Relaxed structures: P4/nmm NdOBr(001) on P63/mmc MoSe2(0001)

3 cells of NdOBr(001) on 5 of MoSe2(0001), with [110] along [1-100]; the film is strained by +0.2% and −3.6% in the plane and +3.5% along its normal. The learned potential PET-MAD placed the film on the substrate, for up to three pairs of terminations. DFT then relaxed up to 6 Å on each side of the interface, with the rest of the substrate held and the rest of the film rigid, and the same atoms of each slab alone.

The interface (18 Br, 20 Mo, 18 Nd, 18 O and 40 Se atoms), relaxed in r2SCAN+rVV10:
114
Lattice="0 5.733 0 -8.2749 -2.8665 0 0 0 61.44" pbc="T T F"
Se -6.615 -1.911 6.733
Se -8.27 0.955 6.733
Se -4.96 0.955 6.733
Se -1.65 0.955 6.733
Se -3.305 3.822 6.733
Mo -8.272 -0.956 8.387
Mo -4.962 -0.956 8.387
Mo -6.617 1.91 8.387
Mo -3.307 1.91 8.387
Mo -1.652 4.777 8.387
Se -6.617 -1.912 10.036
Se -8.273 0.954 10.036
Se -4.963 0.954 10.036
Se -1.653 0.954 10.036
Se -3.308 3.821 10.036
Se -4.965 -0.956 13.321
Se -6.62 1.911 13.321
Se -3.31 1.911 13.321
Se 0 1.911 13.321
Se -1.655 4.777 13.321
Mo -6.62 -1.911 14.98
Mo -4.965 0.956 14.98
Mo -1.655 0.956 14.98
Mo -3.31 3.822 14.98
Mo 0 3.822 14.98
Se -4.965 -0.956 16.64
Se -6.62 1.911 16.64
Se -3.31 1.911 16.64
Se 0 1.911 16.64
Se -1.655 4.777 16.64
Se -6.62 -1.911 19.884
Se -4.965 0.956 19.884
Se -1.655 0.956 19.884
Se -3.31 3.822 19.884
Se 0 3.822 19.884
Mo -4.965 -0.956 21.543
Mo -6.62 1.911 21.543
Mo -3.31 1.911 21.543
Mo 0 1.911 21.543
Mo -1.655 4.777 21.543
Se -6.62 -1.911 23.203
Se -4.965 0.956 23.203
Se -1.655 0.956 23.203
Se -3.31 3.822 23.203
Se 0 3.822 23.203
Se -8.272 -0.972 26.48
Se -4.964 -0.968 26.478
Se -6.619 1.895 26.479
Se -3.307 1.899 26.478
Se -1.651 4.764 26.478
Mo -6.617 -1.927 28.136
Mo -8.274 0.939 28.136
Mo -4.963 0.944 28.134
Mo -1.653 0.941 28.135
Mo -3.308 3.812 28.133
Se -8.271 -0.978 29.79
Se -4.961 -0.965 29.789
Se -6.62 1.891 29.792
Se -3.309 1.905 29.788
Se -1.652 4.763 29.791
Br -3.015 0.414 33.234
Br -5.773 3.296 33.236
Br -0.257 3.312 33.237
Nd -5.774 0.428 34.862
Nd -0.257 0.426 34.862
Nd -3.015 3.296 34.862
O -7.153 -1.006 36.068
O -4.394 -1.006 36.069
O -7.153 1.861 36.07
O -4.394 1.861 36.068
O -1.636 1.861 36.066
O -1.636 4.728 36.071
Nd -3.015 0.428 37.278
Nd -5.774 3.294 37.278
Nd -0.257 3.294 37.278
Br -5.774 0.427 38.84
Br -0.257 0.427 38.84
Br -3.015 3.294 38.84
Br -3.015 0.428 41.062
Br -5.774 3.294 41.062
Br -0.257 3.294 41.062
Nd -5.774 0.429 42.622
Nd -0.258 0.429 42.622
Nd -3.016 3.295 42.622
O -7.155 -1.004 43.832
O -4.395 -1.005 43.834
O -7.154 1.861 43.834
O -4.396 1.862 43.832
O -1.637 1.861 43.834
O -1.638 4.729 43.832
Nd -3.016 0.43 45.044
Nd -5.774 3.297 45.044
Nd -0.258 3.297 45.044
Br -5.774 0.427 46.603
Br -0.257 0.427 46.603
Br -3.015 3.294 46.603
Br -3.015 0.428 48.825
Br -5.774 3.294 48.825
Br -0.257 3.294 48.825
Nd -5.775 0.431 50.405
Nd -0.258 0.431 50.405
Nd -3.016 3.298 50.405
O -7.15 -1.003 51.672
O -4.39 -1.005 51.674
O -7.149 1.861 51.674
O -4.392 1.863 51.672
O -1.632 1.861 51.674
O -1.633 4.73 51.672
Nd -3.014 0.428 52.938
Nd -5.773 3.294 52.938
Nd -0.256 3.294 52.938
Br -5.772 0.427 54.593
Br -0.255 0.427 54.593
Br -3.014 3.294 54.593

The strained slab of P4/nmm NdOBr(001) alone (18 Br, 18 Nd and 18 O atoms), relaxed in r2SCAN+rVV10:
54
Lattice="0 5.733 0 -8.2749 -2.8665 0 0 0 34.56" pbc="T T F"
Br -3.017 0.421 6.664
Br -5.776 3.288 6.664
Br -0.259 3.288 6.664
Nd -5.776 0.422 8.3
Nd -0.259 0.422 8.3
Nd -3.017 3.288 8.3
O -7.155 -1.012 9.506
O -4.397 -1.012 9.506
O -7.155 1.854 9.506
O -4.396 1.854 9.506
O -1.638 1.854 9.506
O -1.638 4.721 9.506
Nd -3.017 0.421 10.717
Nd -5.776 3.287 10.717
Nd -0.259 3.288 10.717
Br -5.776 0.419 12.287
Br -0.259 0.419 12.287
Br -3.017 3.286 12.287
Br -3.017 0.42 14.509
Br -5.776 3.287 14.509
Br -0.259 3.287 14.509
Nd -5.776 0.421 16.069
Nd -0.26 0.421 16.069
Nd -3.018 3.288 16.069
O -7.157 -1.012 17.279
O -4.397 -1.013 17.281
O -7.156 1.854 17.281
O -4.399 1.855 17.279
O -1.639 1.854 17.281
O -1.64 4.721 17.279
Nd -3.018 0.423 18.491
Nd -5.776 3.289 18.491
Nd -0.26 3.289 18.491
Br -5.776 0.419 20.05
Br -0.259 0.419 20.05
Br -3.017 3.286 20.05
Br -3.017 0.42 22.272
Br -5.776 3.287 22.272
Br -0.259 3.287 22.272
Nd -5.777 0.424 23.852
Nd -0.26 0.424 23.852
Nd -3.018 3.29 23.852
O -7.152 -1.011 25.119
O -4.393 -1.013 25.121
O -7.151 1.854 25.121
O -4.394 1.856 25.119
O -1.634 1.854 25.121
O -1.636 4.722 25.119
Nd -3.017 0.42 26.385
Nd -5.775 3.287 26.385
Nd -0.258 3.287 26.385
Br -5.774 0.419 28.04
Br -0.258 0.419 28.04
Br -3.016 3.286 28.04
